Relaxed point defects in BP (P63mc)

Each is one defect in a periodic cell, named by the atoms that it adds and removes. Nearby atoms may have rearranged, and its site needn't be the most stable one. Unless it was free, the lattice is the bulk crystal's, which may come from another functional.

One interstitial P atom (B90P91, charge +1), loosely relaxed in r2SCAN:
181
Lattice="9.6137 0 0 4.8068 8.3257 0 0 0 26.2388" pbc="T T T"
B 3.221 1.844 0.005
B 4.818 4.624 0.003
B 11.248 4.646 0.015
B 6.425 7.398 0
B 9.624 7.402 0.008
B 12.828 7.377 0.007
P 9.864 2.952 1.638
P 8.856 1.197 1.711
P 3.222 1.862 1.986
P 6.349 1.853 1.985
P 4.83 4.622 1.996
P 8.013 4.665 1.981
P 11.325 4.752 2.021
P 12.795 7.308 2.012
P 6.423 7.39 1.984
P 9.601 7.422 1.993
B 3.187 0.014 2.66
B 4.79 2.771 2.666
B 7.921 2.803 2.665
B 1.771 2.906 2.705
B 3.27 5.552 2.704
B 6.413 5.55 2.666
B 9.634 5.587 2.67
B 4.801 8.156 2.715
B 11.199 8.314 2.667
P 3.207 0.004 4.62
P 1.617 2.79 4.635
P 4.81 2.773 4.624
P 8.032 2.764 4.622
P 6.418 5.551 4.625
P 9.623 5.563 4.627
P 4.812 8.315 4.643
P 11.215 8.324 4.626
P 3.225 5.551 4.651
B 1.606 0.927 5.266
B 4.806 0.924 5.276
B 8.013 0.915 5.273
B 3.217 3.701 5.298
B 6.416 3.695 5.265
B 9.623 3.706 5.268
B 4.82 6.468 5.303
B 8.013 6.478 5.275
B 11.226 6.475 5.282
P 1.607 0.927 7.238
P 4.811 0.923 7.24
P 8.017 0.923 7.241
P 6.419 3.696 7.236
P 9.62 3.701 7.238
P 8.017 6.477 7.24
P 11.222 6.476 7.245
P 3.214 3.699 7.253
P 4.818 6.473 7.256
B 3.208 1.846 7.894
B 6.412 1.845 7.889
B 9.616 1.848 7.888
B 4.815 4.62 7.897
B 8.015 4.623 7.888
B 11.22 4.623 7.893
B 6.415 7.4 7.894
B 9.616 7.398 7.892
B 12.823 7.396 7.894
P 3.208 1.846 9.857
P 6.413 1.847 9.854
P 9.617 1.848 9.854
P 4.814 4.621 9.858
P 8.016 4.622 9.854
P 11.219 4.622 9.856
P 6.415 7.4 9.857
P 9.618 7.398 9.856
P 12.822 7.399 9.857
B 1.603 2.77 10.506
B 4.808 2.769 10.507
B 8.012 2.77 10.505
B 3.206 5.545 10.505
B 6.412 5.546 10.506
B 9.615 5.545 10.506
B 4.808 8.321 10.506
B 8.014 8.321 10.509
B 11.217 8.32 10.506
P 1.604 2.77 12.468
P 4.808 2.769 12.469
P 8.013 2.77 12.468
P 3.206 5.545 12.468
P 6.412 5.546 12.468
P 9.615 5.545 12.468
P 4.809 8.321 12.468
P 8.013 8.321 12.47
P 11.217 8.321 12.468
B 1.601 0.918 13.122
B 4.806 0.917 13.122
B 8.01 0.918 13.121
B 3.203 3.692 13.12
B 6.408 3.693 13.12
B 9.613 3.693 13.121
B 4.806 6.468 13.12
B 8.011 6.468 13.122
B 11.214 6.468 13.12
P 1.601 0.919 15.108
P 4.806 0.918 15.108
P 8.01 0.919 15.108
P 3.203 3.693 15.108
P 6.408 3.693 15.108
P 9.612 3.693 15.108
P 4.805 6.469 15.108
P 8.01 6.469 15.109
P 11.214 6.469 15.108
B 1.604 2.771 15.766
B 4.808 2.771 15.764
B 8.013 2.771 15.766
B 3.206 5.546 15.764
B 6.41 5.546 15.765
B 9.615 5.546 15.765
B 4.809 8.321 15.766
B 8.013 8.321 15.766
B 11.218 8.321 15.765
P 1.603 2.769 17.726
P 4.807 2.769 17.724
P 8.011 2.769 17.726
P 3.203 5.545 17.723
P 6.409 5.545 17.725
P 9.613 5.545 17.725
P 4.807 8.319 17.727
P 8.012 8.319 17.725
P 11.215 8.319 17.725
B 3.208 1.846 18.378
B 6.411 1.846 18.378
B 9.617 1.847 18.379
B 4.808 4.622 18.374
B 8.014 4.622 18.378
B 11.218 4.622 18.378
B 6.413 7.397 18.378
B 9.617 7.397 18.379
B 12.82 7.397 18.377
P 3.207 1.844 20.34
P 6.409 1.845 20.34
P 9.615 1.846 20.342
P 4.805 4.621 20.333
P 8.012 4.622 20.34
P 11.216 4.622 20.34
P 6.413 7.396 20.34
P 9.616 7.396 20.342
P 12.819 7.396 20.339
B 1.607 0.923 20.994
B 4.812 0.921 20.997
B 8.014 0.922 20.993
B 3.206 3.697 20.989
B 6.408 3.7 20.985
B 9.617 3.699 20.994
B 4.811 6.473 20.985
B 8.017 6.473 20.998
B 11.22 6.473 20.997
P 6.399 3.701 22.942
P 4.81 6.467 22.943
P 1.608 0.918 22.957
P 4.81 0.92 22.962
P 8.009 0.921 22.954
P 3.207 3.697 22.952
P 9.61 3.701 22.957
P 8.016 6.471 22.963
P 11.22 6.471 22.961
B 1.602 2.773 23.602
B 4.807 2.774 23.609
B 7.999 2.782 23.585
B 3.214 5.547 23.603
B 9.623 5.55 23.621
B 6.412 5.55 23.607
B 4.812 8.318 23.592
B 8.018 8.323 23.618
B 11.223 8.322 23.621
P 7.962 2.797 25.531
P 4.82 8.276 25.548
P 1.65 2.782 25.572
P 4.804 2.775 25.572
P 3.226 5.544 25.562
P 6.408 5.549 25.57
P 9.626 5.55 25.588
P 8.023 8.32 25.58
P 11.225 8.32 25.588
B 9.56 1.848 26.152
B 6.396 1.852 26.236
B 8.013 4.637 26.233

One interstitial P atom (B90P91, charge +3), loosely relaxed in r2SCAN:
181
Lattice="9.6137 0 0 4.8068 8.3257 0 0 0 26.2388" pbc="T T T"
B 6.415 1.846 0.014
B 4.805 4.633 0.014
B 8.024 4.633 0.014
B 11.226 4.67 0.023
B 9.657 7.39 0.023
B 12.794 7.389 0.02
P 1.597 0.914 0.69
P 6.415 1.853 2.004
P 4.811 4.63 2.004
P 8.021 4.631 2.004
P 11.225 4.647 2.005
P 9.635 7.4 2.005
P 12.814 7.4 2.003
P 3.257 1.882 2.073
P 9.571 1.886 2.078
P 6.418 7.347 2.082
B 6.415 0.005 2.668
B 4.855 2.802 2.687
B 7.968 2.798 2.69
B 11.221 2.809 2.69
B 6.408 5.5 2.691
B 3.212 5.554 2.669
B 9.615 5.552 2.67
B 8.044 8.315 2.69
B 14.399 8.316 2.689
P 6.415 0.002 4.632
P 4.817 2.782 4.649
P 3.208 5.556 4.632
P 9.62 5.555 4.634
P 0.004 0.004 4.658
P 3.214 0.002 4.657
P 1.608 2.784 4.656
P 8.011 2.781 4.652
P 6.413 5.55 4.652
B 1.606 0.928 5.29
B 4.815 0.927 5.286
B 8.009 0.926 5.287
B 3.211 3.707 5.286
B 6.411 3.702 5.302
B 9.612 3.706 5.287
B 4.806 6.473 5.287
B 8.016 6.472 5.287
B 11.218 6.477 5.281
P 11.219 6.477 7.247
P 1.605 0.927 7.257
P 4.81 0.926 7.253
P 8.014 0.926 7.254
P 3.207 3.703 7.253
P 6.414 3.704 7.261
P 9.617 3.704 7.254
P 4.809 6.478 7.254
P 8.015 6.478 7.254
B 6.41 1.849 7.896
B 3.206 1.851 7.897
B 9.613 1.851 7.897
B 4.806 4.626 7.897
B 8.013 4.626 7.899
B 11.216 4.627 7.897
B 6.41 7.399 7.897
B 9.616 7.4 7.897
B 12.817 7.4 7.896
P 6.409 1.849 9.861
P 3.204 1.85 9.861
P 9.614 1.85 9.861
P 4.806 4.626 9.861
P 8.013 4.626 9.862
P 11.216 4.625 9.861
P 6.409 7.401 9.861
P 9.614 7.4 9.861
P 12.818 7.4 9.86
B 1.6 2.774 10.507
B 4.805 2.774 10.506
B 8.009 2.774 10.506
B 6.407 5.549 10.505
B 9.612 5.549 10.508
B 12.816 5.549 10.507
B 8.01 8.324 10.507
B 11.214 8.324 10.507
B 14.419 8.324 10.507
P 4.802 2.772 12.467
P 8.007 2.772 12.467
P 11.212 2.772 12.468
P 6.405 5.547 12.467
P 9.61 5.548 12.468
P 12.813 5.548 12.467
P 8.007 8.323 12.468
P 11.212 8.322 12.467
P 14.416 8.323 12.468
B 1.597 0.921 13.119
B 4.802 0.922 13.118
B 8.006 0.921 13.117
B 3.2 3.697 13.117
B 6.404 3.697 13.117
B 9.608 3.697 13.117
B 4.802 6.471 13.117
B 8.006 6.471 13.117
B 11.211 6.472 13.118
P 1.597 0.922 15.103
P 4.802 0.922 15.102
P 8.006 0.921 15.101
P 3.2 3.697 15.102
P 6.404 3.697 15.101
P 9.609 3.697 15.102
P 4.801 6.472 15.101
P 8.007 6.472 15.102
P 11.211 6.472 15.1
B 4.803 2.773 15.756
B 8.007 2.772 15.756
B 11.212 2.773 15.758
B 6.405 5.548 15.756
B 9.61 5.548 15.757
B 12.814 5.548 15.757
B 8.008 8.323 15.758
B 11.212 8.323 15.757
B 14.416 8.323 15.757
P 4.804 2.774 17.715
P 8.009 2.774 17.714
P 11.213 2.773 17.716
P 6.407 5.549 17.714
P 9.611 5.549 17.714
P 12.816 5.549 17.714
P 8.009 8.324 17.716
P 11.213 8.324 17.714
P 14.418 8.324 17.715
B 6.409 1.85 18.364
B 3.204 1.85 18.365
B 9.613 1.85 18.365
B 4.806 4.626 18.364
B 8.011 4.626 18.363
B 11.215 4.626 18.365
B 6.408 7.4 18.365
B 9.614 7.4 18.365
B 12.817 7.4 18.365
P 3.207 1.851 20.325
P 6.41 1.851 20.325
P 9.613 1.851 20.325
P 4.808 4.626 20.325
P 8.012 4.626 20.322
P 11.217 4.628 20.326
P 6.41 7.399 20.325
P 9.616 7.4 20.326
P 12.817 7.4 20.325
B 1.605 0.928 20.971
B 4.81 0.926 20.975
B 8.014 0.927 20.974
B 3.207 3.704 20.976
B 6.413 3.704 20.975
B 9.616 3.704 20.974
B 4.809 6.478 20.974
B 8.015 6.477 20.974
B 11.219 6.478 20.984
P 1.606 0.928 22.931
P 4.82 0.928 22.937
P 8.005 0.929 22.937
P 3.214 3.71 22.936
P 6.41 3.701 22.933
P 9.607 3.709 22.934
P 4.807 6.468 22.936
P 8.016 6.465 22.934
P 11.218 6.477 22.945
B 0.005 0.003 23.558
B 3.213 0.001 23.559
B 6.415 0 23.608
B 1.606 2.784 23.56
B 4.812 2.779 23.597
B 8.014 2.779 23.596
B 6.413 5.551 23.596
B 9.62 5.555 23.606
B 12.821 5.557 23.608
P 11.223 2.881 25.503
P 8.108 8.281 25.502
P 14.339 8.281 25.503
P 6.416 0.003 25.569
P 4.853 2.8 25.556
P 7.971 2.794 25.554
P 6.408 5.507 25.554
P 3.211 5.555 25.569
P 9.614 5.551 25.567
B 3.243 1.873 26.226
B 9.586 1.878 26.223
B 6.418 7.361 26.22

One interstitial P atom (B90P91, charge -1), loosely relaxed in r2SCAN:
181
Lattice="9.6137 0 0 4.8068 8.3257 0 0 0 26.2388" pbc="T T T"
B 9.661 1.883 0.031
B 8.032 4.649 0.002
B 11.236 4.647 0.012
B 6.439 7.435 0.029
B 9.608 7.436 0.015
B 12.826 7.426 0.01
P 4.111 1.724 1.411
P 9.535 1.849 2.022
P 6.488 1.894 1.991
P 4.806 4.626 1.962
P 8.001 4.624 1.999
P 11.192 4.594 2.009
P 6.326 7.279 2.029
P 12.76 7.381 1.999
P 9.536 7.451 2.014
P 2.303 1.33 2.092
B 4.942 2.862 2.622
B 12.793 5.515 2.641
B 6.366 0.02 2.651
B 8.009 2.78 2.672
B 6.353 5.485 2.655
B 9.59 5.558 2.66
B 14.348 8.283 2.671
B 11.028 2.808 2.794
B 7.848 8.066 2.85
P 4.746 2.733 4.572
P 7.969 2.758 4.631
P 6.362 5.501 4.624
P 9.572 5.525 4.633
P 12.782 5.521 4.609
P 11.174 8.309 4.613
P 14.369 8.295 4.631
P 11.136 2.766 4.697
P 7.942 8.235 4.724
B 1.541 0.891 5.314
B 4.749 0.884 5.263
B 7.963 0.903 5.281
B 3.156 3.67 5.266
B 6.345 3.653 5.278
B 9.547 3.686 5.334
B 4.764 6.439 5.277
B 7.961 6.402 5.34
B 11.177 6.451 5.267
P 4.766 0.898 7.232
P 7.971 0.903 7.244
P 3.17 3.674 7.235
P 6.365 3.668 7.245
P 4.769 6.446 7.241
P 11.182 6.453 7.234
P 1.553 0.898 7.264
P 9.563 3.683 7.275
P 7.97 6.422 7.278
B 3.164 1.823 7.893
B 6.364 1.82 7.899
B 9.567 1.826 7.913
B 4.766 4.596 7.899
B 7.961 4.586 7.934
B 11.178 4.602 7.897
B 6.368 7.367 7.908
B 9.574 7.369 7.894
B 12.78 7.375 7.894
P 3.174 1.831 9.855
P 6.377 1.829 9.86
P 9.579 1.831 9.868
P 4.776 4.606 9.859
P 7.974 4.599 9.877
P 11.189 4.608 9.857
P 6.376 7.378 9.865
P 9.585 7.38 9.856
P 12.788 7.382 9.857
B 4.775 2.754 10.512
B 7.976 2.75 10.524
B 11.185 2.756 10.51
B 6.374 5.528 10.521
B 9.582 5.529 10.512
B 12.788 5.531 10.513
B 7.98 8.305 10.509
B 11.185 8.305 10.512
B 14.388 8.305 10.516
P 4.785 2.763 12.471
P 7.989 2.76 12.477
P 11.196 2.763 12.47
P 6.385 5.538 12.475
P 9.594 5.538 12.47
P 12.798 5.539 12.471
P 7.991 8.313 12.469
P 11.195 8.312 12.471
P 14.399 8.313 12.473
B 1.581 0.912 13.124
B 4.785 0.912 13.125
B 7.99 0.91 13.128
B 3.183 3.688 13.126
B 6.386 3.686 13.128
B 9.592 3.686 13.124
B 4.784 6.463 13.128
B 7.989 6.463 13.123
B 11.195 6.462 13.124
P 1.595 0.923 15.109
P 4.799 0.923 15.11
P 8.004 0.921 15.11
P 3.197 3.698 15.11
P 6.401 3.697 15.111
P 9.607 3.698 15.108
P 4.799 6.474 15.11
P 8.005 6.474 15.107
P 11.21 6.474 15.106
B 3.201 0.002 15.768
B 6.407 0.001 15.767
B 9.611 0.001 15.769
B 4.804 2.776 15.77
B 8.01 2.776 15.765
B 11.213 2.776 15.768
B 6.406 5.553 15.766
B 9.614 5.553 15.761
B 12.816 5.553 15.767
P 0.006 0.009 17.727
P 3.211 0.009 17.727
P 6.416 0.008 17.724
P 1.608 2.784 17.727
P 4.813 2.784 17.728
P 8.02 2.784 17.72
P 3.211 5.56 17.724
P 6.418 5.561 17.721
P 9.625 5.561 17.714
B 3.215 1.862 18.38
B 6.423 1.862 18.374
B 9.624 1.862 18.379
B 4.819 4.641 18.375
B 8.031 4.641 18.359
B 11.228 4.641 18.375
B 6.419 7.413 18.379
B 9.626 7.412 18.374
B 12.829 7.413 18.381
P 3.221 1.868 20.343
P 6.433 1.87 20.334
P 9.63 1.868 20.341
P 4.83 4.648 20.335
P 8.044 4.649 20.308
P 11.235 4.646 20.335
P 6.426 7.419 20.342
P 9.633 7.418 20.334
P 12.835 7.419 20.345
B 1.619 0.947 20.996
B 4.833 0.945 20.983
B 8.033 0.945 21
B 3.227 3.727 20.984
B 6.458 3.736 20.95
B 9.638 3.726 20.983
B 4.827 6.499 20.999
B 8.037 6.493 20.979
B 11.236 6.498 20.997
P 4.84 0.956 22.939
P 3.239 3.733 22.942
P 6.478 3.749 22.892
P 9.647 3.728 22.946
P 8.042 6.498 22.938
P 1.623 0.95 22.961
P 8.037 0.948 22.971
P 4.832 6.503 22.968
P 11.237 6.502 22.966
B 4.9 2.844 23.493
B 0.027 0.028 23.636
B 3.231 0.017 23.579
B 6.431 0.03 23.625
B 1.631 2.809 23.604
B 8.054 2.809 23.598
B 3.229 5.579 23.616
B 6.447 5.583 23.598
B 9.639 5.576 23.617
P 4.923 2.871 25.404
P 3.228 0.039 25.53
P 0.021 0.026 25.617
P 6.417 0.032 25.601
P 1.648 2.812 25.571
P 8.068 2.807 25.568
P 3.221 5.579 25.586
P 6.443 5.591 25.569
P 9.63 5.578 25.592
B 3.357 1.967 25.937
B 6.461 1.898 26.217
B 4.845 4.668 26.203

One interstitial P atom (B90P91, charge +2, atomic moments summing to 0.5 μB), loosely relaxed in r2SCAN:
181
Lattice="9.6137 0 0 4.8068 8.3257 0 0 0 26.2388" pbc="T T T"
B 6.415 1.846 0.014
B 4.806 4.633 0.013
B 8.022 4.632 0.013
B 11.228 4.673 0.013
B 9.662 7.39 0.012
B 12.787 7.386 0.013
P 1.594 0.918 0.624
P 6.412 1.854 2.006
P 4.811 4.628 2.005
P 8.016 4.629 2.004
P 11.223 4.643 2.001
P 9.632 7.4 2.001
P 12.812 7.399 2.002
P 3.247 1.876 2.059
P 9.574 1.879 2.066
P 6.414 7.354 2.069
B 6.412 0.004 2.666
B 4.846 2.796 2.682
B 7.974 2.792 2.686
B 11.217 2.806 2.685
B 6.405 5.511 2.686
B 3.208 5.552 2.665
B 9.614 5.551 2.664
B 8.039 8.313 2.685
B 14.396 8.313 2.686
P 3.214 0 4.648
P 6.412 0.002 4.63
P 9.611 0 4.65
P 4.815 2.781 4.644
P 8.008 2.78 4.646
P 11.219 2.785 4.648
P 6.411 5.547 4.647
P 3.207 5.554 4.63
P 9.617 5.553 4.629
B 1.603 0.926 5.282
B 4.812 0.927 5.285
B 8.006 0.926 5.287
B 3.209 3.704 5.285
B 6.409 3.701 5.301
B 9.61 3.704 5.285
B 4.805 6.471 5.287
B 8.012 6.471 5.286
B 11.216 6.476 5.279
P 1.604 0.927 7.249
P 11.217 6.477 7.246
P 4.81 0.927 7.251
P 8.011 0.926 7.252
P 3.207 3.703 7.251
P 6.412 3.703 7.26
P 9.615 3.703 7.251
P 4.807 6.476 7.252
P 8.014 6.476 7.251
B 3.204 1.849 7.896
B 6.408 1.849 7.901
B 9.612 1.849 7.896
B 4.806 4.625 7.901
B 8.011 4.625 7.901
B 11.215 4.625 7.896
B 6.408 7.399 7.896
B 9.613 7.399 7.896
B 12.816 7.399 7.897
P 6.409 1.85 9.863
P 3.205 1.851 9.86
P 9.614 1.851 9.86
P 4.806 4.626 9.863
P 8.013 4.626 9.863
P 11.216 4.626 9.86
P 6.41 7.401 9.86
P 9.615 7.401 9.861
P 12.818 7.4 9.861
B 4.804 2.773 10.509
B 8.009 2.773 10.509
B 11.213 2.773 10.507
B 6.407 5.549 10.508
B 9.611 5.548 10.509
B 12.815 5.548 10.509
B 8.009 8.323 10.507
B 11.214 8.323 10.509
B 14.418 8.323 10.507
P 1.601 2.774 12.469
P 4.805 2.773 12.47
P 8.01 2.774 12.47
P 6.408 5.549 12.469
P 9.613 5.549 12.47
P 12.816 5.549 12.47
P 4.805 8.324 12.469
P 8.01 8.324 12.469
P 11.214 8.323 12.47
B 1.598 0.921 13.118
B 4.803 0.921 13.119
B 8.007 0.921 13.118
B 3.2 3.697 13.119
B 6.405 3.696 13.118
B 9.61 3.697 13.118
B 4.802 6.472 13.118
B 8.007 6.472 13.118
B 11.212 6.472 13.12
P 1.599 0.922 15.104
P 4.803 0.922 15.104
P 8.008 0.922 15.104
P 3.201 3.697 15.104
P 6.406 3.697 15.104
P 9.611 3.697 15.104
P 4.803 6.472 15.103
P 8.008 6.472 15.103
P 11.212 6.472 15.104
B 3.204 -0.001 15.76
B 1.602 2.774 15.76
B 4.806 2.774 15.759
B 8.011 2.774 15.758
B 3.204 5.55 15.759
B 9.613 5.55 15.759
B 6.408 5.55 15.758
B 4.806 8.325 15.759
B 11.215 8.325 15.759
P 1.601 2.774 17.718
P 4.805 2.774 17.716
P 8.011 2.774 17.715
P 3.203 5.549 17.717
P 6.408 5.55 17.715
P 9.612 5.549 17.716
P 4.805 8.324 17.717
P 8.01 8.324 17.718
P 11.215 8.324 17.717
B 3.206 1.851 18.369
B 6.411 1.851 18.366
B 9.615 1.851 18.369
B 4.809 4.627 18.366
B 8.013 4.627 18.365
B 11.217 4.627 18.369
B 6.411 7.402 18.369
B 9.615 7.401 18.369
B 12.819 7.401 18.369
P 3.207 1.851 20.33
P 6.411 1.852 20.325
P 9.614 1.851 20.329
P 4.809 4.626 20.325
P 8.012 4.626 20.323
P 11.217 4.627 20.33
P 6.41 7.401 20.329
P 9.616 7.4 20.329
P 12.818 7.4 20.33
B 1.606 0.928 20.982
B 4.813 0.928 20.979
B 8.014 0.928 20.979
B 3.21 3.705 20.979
B 6.414 3.704 20.977
B 9.615 3.704 20.978
B 4.81 6.477 20.979
B 8.015 6.476 20.978
B 11.219 6.478 20.987
P 1.607 0.928 22.944
P 4.82 0.93 22.938
P 8.004 0.929 22.94
P 3.217 3.709 22.938
P 6.411 3.702 22.936
P 9.607 3.708 22.937
P 4.806 6.468 22.94
P 8.015 6.466 22.937
P 11.218 6.477 22.949
B 0 0.002 23.568
B 3.219 0 23.564
B 6.415 0.002 23.609
B 4.815 2.78 23.6
B 8.013 2.779 23.6
B 11.222 2.789 23.564
B 3.208 5.556 23.608
B 6.413 5.552 23.6
B 9.619 5.554 23.607
P 11.226 2.889 25.501
P 8.119 8.278 25.501
P 14.329 8.276 25.508
P 6.417 0.002 25.57
P 4.858 2.802 25.559
P 7.968 2.794 25.558
P 6.405 5.506 25.558
P 3.211 5.556 25.57
P 9.614 5.551 25.568
B 3.245 1.875 26.214
B 9.583 1.887 26.219
B 6.425 7.359 26.217

P in place of one B atom (B89P91, charge +2), loosely relaxed in r2SCAN:
180
Lattice="9.6137 0 0 4.8068 8.3257 0 0 0 26.2388" pbc="T T T"
B 3.232 1.843 0.013
P 9.611 1.849 0.018
B 6.388 1.85 0.012
B 4.81 4.629 0.008
B 8.019 4.666 0.019
B 11.22 4.659 0.014
B 6.444 7.391 0.019
B 9.624 7.411 0.008
B 12.803 7.386 0.013
P 3.214 1.852 2.004
P 6.408 1.854 2.003
P 4.811 4.63 1.997
P 8.016 4.64 2.008
P 11.22 4.637 2.005
P 6.421 7.401 2.008
P 9.621 7.408 1.997
P 12.819 7.401 2.004
P 9.616 1.853 2.193
B 3.211 0.001 2.66
B 6.411 0.003 2.659
B 1.629 2.793 2.683
B 4.808 2.783 2.66
B 7.985 2.796 2.685
B 3.21 5.55 2.661
B 6.405 5.55 2.664
B 9.616 5.559 2.661
B 4.81 8.294 2.687
P 3.209 0.004 4.626
P 6.412 0.004 4.625
P 4.809 2.779 4.625
P 3.207 5.553 4.625
P 6.411 5.554 4.628
P 9.617 5.556 4.626
P 1.615 2.785 4.652
P 8.004 2.786 4.653
P 4.811 8.318 4.655
B 1.606 0.925 5.28
B 4.808 0.927 5.273
B 8.009 0.925 5.28
B 3.214 3.707 5.285
B 6.398 3.707 5.285
B 9.614 3.705 5.279
B 4.806 6.465 5.286
B 8.011 6.477 5.273
B 11.217 6.477 5.272
P 1.604 0.926 7.245
P 4.807 0.925 7.24
P 8.012 0.927 7.246
P 6.41 3.702 7.25
P 9.614 3.704 7.245
P 4.808 6.477 7.25
P 8.013 6.478 7.239
P 11.215 6.478 7.239
P 3.205 3.702 7.25
B 3.204 1.848 7.891
B 6.406 1.848 7.891
B 9.612 1.85 7.89
B 4.805 4.625 7.895
B 8.01 4.627 7.891
B 11.213 4.627 7.891
B 6.41 7.399 7.891
B 9.612 7.4 7.889
B 12.814 7.399 7.89
P 3.204 1.85 9.856
P 6.409 1.85 9.855
P 9.613 1.85 9.854
P 4.806 4.626 9.859
P 8.011 4.626 9.855
P 11.215 4.626 9.855
P 6.409 7.401 9.855
P 9.613 7.401 9.853
P 12.817 7.402 9.855
B 4.804 2.772 10.503
B 8.008 2.773 10.502
B 11.212 2.773 10.503
B 6.407 5.549 10.503
B 9.61 5.549 10.503
B 12.814 5.549 10.502
B 8.009 8.323 10.503
B 11.212 8.323 10.503
B 14.417 8.324 10.502
P 9.611 -0.001 12.465
P 4.805 2.774 12.464
P 8.009 2.773 12.464
P 11.213 2.773 12.465
P 3.203 5.549 12.464
P 6.406 5.549 12.464
P 9.611 5.548 12.465
P 8.008 8.324 12.466
P 11.214 8.325 12.465
B 1.597 0.921 13.117
B 4.802 0.922 13.115
B 8.007 0.921 13.116
B 3.199 3.696 13.114
B 6.404 3.696 13.114
B 9.609 3.696 13.116
B 4.801 6.472 13.115
B 8.006 6.471 13.115
B 11.211 6.471 13.114
P 1.597 0.922 15.103
P 4.802 0.921 15.101
P 8.007 0.922 15.102
P 3.199 3.696 15.1
P 6.406 3.697 15.1
P 9.609 3.696 15.102
P 4.802 6.473 15.1
P 8.007 6.472 15.101
P 11.211 6.472 15.101
B 9.612 -0.001 15.759
B 4.806 2.775 15.756
B 8.01 2.774 15.759
B 11.214 2.774 15.759
B 3.203 5.549 15.755
B 6.407 5.549 15.756
B 9.612 5.549 15.757
B 8.01 8.325 15.758
B 11.215 8.325 15.757
P 9.611 0 17.718
P 4.804 2.771 17.714
P 8.01 2.773 17.717
P 11.212 2.773 17.718
P 6.409 5.55 17.714
P 9.611 5.549 17.716
P 12.813 5.55 17.714
P 8.01 8.323 17.717
P 11.212 8.323 17.716
B 3.204 1.85 18.368
B 6.41 1.85 18.368
B 9.614 1.851 18.373
B 4.807 4.626 18.359
B 8.012 4.626 18.368
B 11.215 4.626 18.368
B 6.409 7.402 18.368
B 9.614 7.401 18.37
B 12.818 7.402 18.368
P 3.205 1.848 20.329
P 6.407 1.847 20.329
P 9.614 1.85 20.334
P 4.806 4.625 20.319
P 8.012 4.628 20.329
P 11.214 4.628 20.328
P 6.411 7.401 20.329
P 9.613 7.401 20.331
P 12.815 7.402 20.329
B 1.605 0.927 20.984
B 4.809 0.926 20.987
B 8.014 0.928 20.985
B 3.207 3.703 20.973
B 6.41 3.703 20.971
B 9.616 3.704 20.984
B 4.808 6.477 20.971
B 8.014 6.478 20.987
B 11.217 6.478 20.986
P 1.612 0.92 22.945
P 4.808 0.928 22.949
P 8.003 0.922 22.947
P 3.216 3.707 22.932
P 6.397 3.708 22.929
P 9.613 3.714 22.945
P 4.807 6.463 22.929
P 8.01 6.476 22.949
P 11.218 6.478 22.948
B 3.213 0.001 23.608
B 6.409 0.002 23.609
B 1.609 2.781 23.573
B 4.81 2.778 23.607
B 8.008 2.784 23.574
B 3.206 5.554 23.606
B 6.411 5.554 23.605
B 9.617 5.561 23.608
B 4.811 8.321 23.574
P 1.739 2.859 25.515
P 7.871 2.872 25.516
P 4.816 8.155 25.517
P 3.217 0 25.568
P 6.411 0.004 25.568
P 4.805 2.782 25.572
P 3.209 5.547 25.57
P 6.404 5.549 25.57
P 9.617 5.566 25.567
